Relaxed surfaces of Lu10Li10O19 (P2)

Miller indices refer to the conventional cell with roughly a = 9.7 Å, b = 10.2 Å, c = 9.7 Å, beta = 90.3°. A slab's termination, or an adsorbate's site, needn't be the most stable one. Unless it was free, the lattice is the bulk crystal's, which may come from another functional.

A (010) slab (40 Li, 40 Lu and 76 O atoms), relaxed in r2SCAN with the first 78 atoms held:
156
Lattice="9.6862 0 0 -0.0572 9.7282 0 0 0 33.631" pbc="T T F"
O 6.748 1.022 12.775
O 0.918 2.984 12.779
O 4.815 4.864 12.752
O 8.711 6.744 12.779
O 2.881 8.706 12.775
Li 1.94 0.969 13.047
Li 5.808 2.921 13.006
Li -0.029 4.864 13.011
Li 3.821 6.807 13.006
Li 7.689 8.759 13.047
Lu 4.843 0 13.061
Lu 8.697 1.958 13.062
Lu 2.884 3.896 13.052
Lu 6.745 5.832 13.052
Lu 0.932 7.771 13.062
O 0 0 13.294
O 3.835 1.936 13.317
O 7.697 3.883 13.333
O 1.932 5.845 13.333
O 5.794 7.792 13.317
O 4.843 0 15.316
O 8.708 1.952 15.317
O 2.92 3.909 15.313
O 6.709 5.819 15.313
O 0.921 7.776 15.317
Lu 0 0 15.542
Li 6.703 1.085 15.529
Li 0.859 3.028 15.511
Li 8.77 6.701 15.511
Li 2.926 8.643 15.529
Lu 3.832 1.939 15.567
Lu 7.702 3.893 15.582
Li 4.815 4.864 15.608
Lu 1.927 5.836 15.582
Lu 5.797 7.789 15.567
O -0.029 4.864 15.848
O 5.783 2.885 15.869
O 3.846 6.843 15.869
O 0 0 17.762
O 3.836 1.936 17.81
O 7.717 3.898 17.825
O 1.912 5.831 17.825
O 5.793 7.792 17.81
Li 4.843 0 18.015
Li 8.708 1.938 17.999
Li 0.921 7.79 17.999
Lu 5.782 2.908 18.128
Li 2.868 3.881 18.059
Lu -0.029 4.864 18.133
Li 6.761 5.847 18.059
Lu 3.847 6.821 18.128
Lu 1.919 0.967 18.175
Lu 7.71 8.761 18.175
O 6.777 0.974 18.421
O 0.94 2.915 18.425
O 4.815 4.864 18.38
O 8.689 6.813 18.425
O 2.852 8.754 18.421
O 1.926 0.97 20.422
O 5.793 2.923 20.383
O -0.029 4.864 20.381
O 3.836 6.805 20.383
O 7.703 8.758 20.422
Lu 4.815 4.864 20.644
Lu 6.77 0.981 20.662
Li 3.854 1.944 20.736
Lu 0.941 2.924 20.665
Li 7.719 3.892 20.674
Li 1.91 5.837 20.674
Lu 8.688 6.804 20.665
Li 5.775 7.784 20.736
Lu 2.859 8.747 20.662
Li 0 0 20.83
O 2.884 3.886 20.947
O 6.745 5.842 20.947
O 4.843 0 20.962
O 8.704 1.945 20.97
O 0.925 7.783 20.97
O 0 0 8.039
O 7.726 3.891 8.043
O 1.903 5.837 8.043
Lu 1.929 0.972 8.11
O 3.861 1.944 8.051
Lu 5.794 2.917 8.095
Lu -0.029 4.864 8.095
Lu 3.835 6.811 8.095
O 5.768 7.784 8.051
Lu 7.7 8.756 8.11
Li 4.843 0 8.242
Li 8.708 1.94 8.232
Li 2.881 3.89 8.234
Li 6.748 5.838 8.234
Li 0.921 7.788 8.232
O 6.776 0.973 8.3
O 0.95 2.918 8.301
O 4.815 4.864 8.287
O 8.679 6.81 8.301
O 2.853 8.755 8.3
O 1.928 0.971 10.246
Li 3.858 1.949 10.231
O 5.798 2.922 10.228
Li 7.724 3.89 10.214
O -0.029 4.864 10.226
Li 1.905 5.839 10.214
O 3.831 6.806 10.228
Li 5.771 7.779 10.231
O 7.701 8.757 10.246
Li 0 0 10.263
Lu 4.815 4.864 10.541
Lu 6.772 0.977 10.554
Lu 0.947 2.923 10.555
Lu 8.682 6.805 10.555
Lu 2.857 8.751 10.554
O 4.843 0 10.772
O 8.705 1.946 10.776
O 2.884 3.886 10.767
O 6.745 5.843 10.767
O 0.924 7.782 10.776
O 6.767 0.987 22.925
O 0.943 2.922 22.92
O 8.686 6.806 22.92
O 2.862 8.741 22.925
O 4.815 4.864 22.95
Lu 4.843 0 23.2
Li 1.946 0.984 23.201
Lu 8.7 1.95 23.206
Lu 2.876 3.887 23.183
Lu 6.753 5.842 23.183
Lu 0.929 7.778 23.206
Li 7.683 8.745 23.201
O 0 0 23.537
O 3.809 1.923 23.518
Li 5.792 2.925 23.495
O 7.729 3.896 23.531
Li -0.029 4.864 23.486
O 1.9 5.832 23.531
Li 3.837 6.804 23.495
O 5.82 7.806 23.518
O 4.843 0 25.436
O 2.89 3.893 25.433
O 6.739 5.835 25.433
O 8.697 1.932 25.457
Li 4.815 4.864 25.496
O 0.932 7.796 25.457
Li 6.68 1.121 25.641
Li 2.949 8.607 25.641
Lu 0 0 25.692
Lu 3.857 1.952 25.687
O 5.767 2.902 25.664
Li 0.862 3.081 25.672
Lu 7.706 3.894 25.665
O -0.029 4.864 25.707
Lu 1.923 5.834 25.665
Li 8.767 6.647 25.672
O 3.862 6.826 25.664
Lu 5.772 7.776 25.687

A (010) slab (40 Li, 40 Lu and 76 O atoms), relaxed in r2SCAN with the first 78 atoms held:
156
Lattice="9.6862 0 0 -0.0572 9.7282 0 0 0 33.545" pbc="T T F"
O 1.926 0.97 12.729
O 5.793 2.923 12.69
O -0.029 4.864 12.688
O 3.836 6.805 12.69
O 7.703 8.758 12.729
Lu 6.77 0.981 12.969
Li 3.854 1.944 13.043
Lu 0.941 2.924 12.971
Li 7.719 3.892 12.981
Lu 4.815 4.864 12.951
Li 1.91 5.837 12.981
Lu 8.688 6.804 12.971
Li 5.775 7.784 13.043
Lu 2.859 8.747 12.969
Li 0 0 13.137
O 4.843 0 13.269
O 8.704 1.945 13.276
O 2.884 3.886 13.254
O 6.745 5.842 13.254
O 0.925 7.783 13.276
O 6.748 1.022 15.224
O 0.918 2.984 15.229
O 4.815 4.864 15.202
O 8.711 6.744 15.229
O 2.881 8.706 15.224
Lu 4.843 0 15.511
Li 1.94 0.969 15.496
Lu 8.697 1.958 15.511
Li 5.808 2.921 15.455
Lu 2.884 3.896 15.501
Li -0.029 4.864 15.461
Lu 6.745 5.832 15.501
Li 3.821 6.807 15.455
Lu 0.932 7.771 15.511
Li 7.689 8.759 15.496
O 0 0 15.743
O 3.835 1.936 15.766
O 7.697 3.883 15.783
O 1.932 5.845 15.783
O 5.794 7.792 15.766
O 4.843 0 17.765
O 8.708 1.952 17.767
O 2.92 3.909 17.762
O 6.709 5.819 17.762
O 0.921 7.776 17.767
Lu 0 0 17.991
Li 6.703 1.085 17.978
Lu 3.832 1.939 18.016
Li 0.859 3.028 17.96
Lu 7.702 3.893 18.032
Lu 1.927 5.836 18.032
Li 8.77 6.701 17.96
Lu 5.797 7.789 18.016
Li 2.926 8.643 17.978
Li 4.815 4.864 18.057
O 5.783 2.885 18.318
O -0.029 4.864 18.297
O 3.846 6.843 18.318
O 0 0 20.212
O 3.836 1.936 20.26
O 7.717 3.898 20.274
O 1.912 5.831 20.274
O 5.793 7.792 20.26
Li 8.708 1.938 20.449
Li 0.921 7.79 20.449
Li 4.843 0 20.465
Li 2.868 3.881 20.509
Li 6.761 5.847 20.509
Lu 1.919 0.967 20.624
Lu 5.782 2.908 20.578
Lu -0.029 4.864 20.582
Lu 3.847 6.821 20.578
Lu 7.71 8.761 20.624
O 4.815 4.864 20.829
O 6.777 0.974 20.871
O 0.94 2.915 20.874
O 8.689 6.813 20.874
O 2.852 8.754 20.871
Lu 0 0 7.887
Lu 3.835 1.939 7.937
Lu 5.794 7.789 7.937
O 4.843 0 7.992
Li 6.698 1.085 8.03
O 8.705 1.943 7.968
Li 0.871 3.035 8.029
O 2.884 3.89 7.991
Lu 7.706 3.891 7.991
Lu 1.923 5.838 7.991
O 6.746 5.838 7.991
Li 8.758 6.693 8.029
O 0.924 7.785 7.968
Li 2.931 8.643 8.03
O 5.774 2.894 8.188
O -0.029 4.864 8.18
Li 4.815 4.864 8.174
O 3.855 6.834 8.188
O 0 0 10.018
Li 4.843 0 10.046
Li 8.71 1.923 10.038
Li 0.919 7.805 10.038
O 3.828 1.932 10.088
Li 2.865 3.866 10.079
O 7.718 3.889 10.116
O 1.911 5.84 10.116
Li 6.764 5.862 10.079
O 5.801 7.796 10.088
Lu 1.918 0.965 10.518
Lu 5.775 2.903 10.461
Lu -0.029 4.864 10.468
Lu 3.854 6.825 10.461
Lu 7.711 8.763 10.518
O 6.781 0.972 10.708
O 0.944 2.912 10.709
O 4.815 4.864 10.662
O 8.685 6.816 10.709
O 2.848 8.756 10.708
O 1.916 0.964 22.885
O 5.782 2.916 22.86
O -0.029 4.864 22.865
O 3.847 6.812 22.86
O 7.713 8.764 22.885
Lu 6.772 0.98 23.088
Lu 0.942 2.922 23.089
Lu 4.815 4.864 23.068
Lu 8.687 6.806 23.089
Lu 2.857 8.748 23.088
O 4.843 0 23.437
O 8.699 1.954 23.445
O 2.88 3.894 23.423
Li 7.73 3.892 23.443
Li 1.899 5.837 23.443
O 6.749 5.835 23.423
O 0.93 7.774 23.445
Li 0 0 23.487
Li 3.871 1.948 23.458
Li 5.758 7.78 23.458
O 4.815 4.864 25.335
Li 1.931 0.974 25.402
O 6.771 0.978 25.357
O 0.949 2.924 25.355
Li 5.794 2.92 25.414
Li -0.029 4.864 25.428
Li 3.835 6.808 25.414
O 8.681 6.804 25.355
O 2.858 8.75 25.357
Li 7.698 8.755 25.402
O 0 0 25.598
Lu 4.843 0 25.562
O 3.862 1.946 25.594
Lu 8.703 1.949 25.568
Lu 2.884 3.893 25.551
O 7.723 3.892 25.607
O 1.906 5.836 25.607
Lu 6.745 5.836 25.551
Lu 0.926 7.78 25.568
O 5.767 7.782 25.594
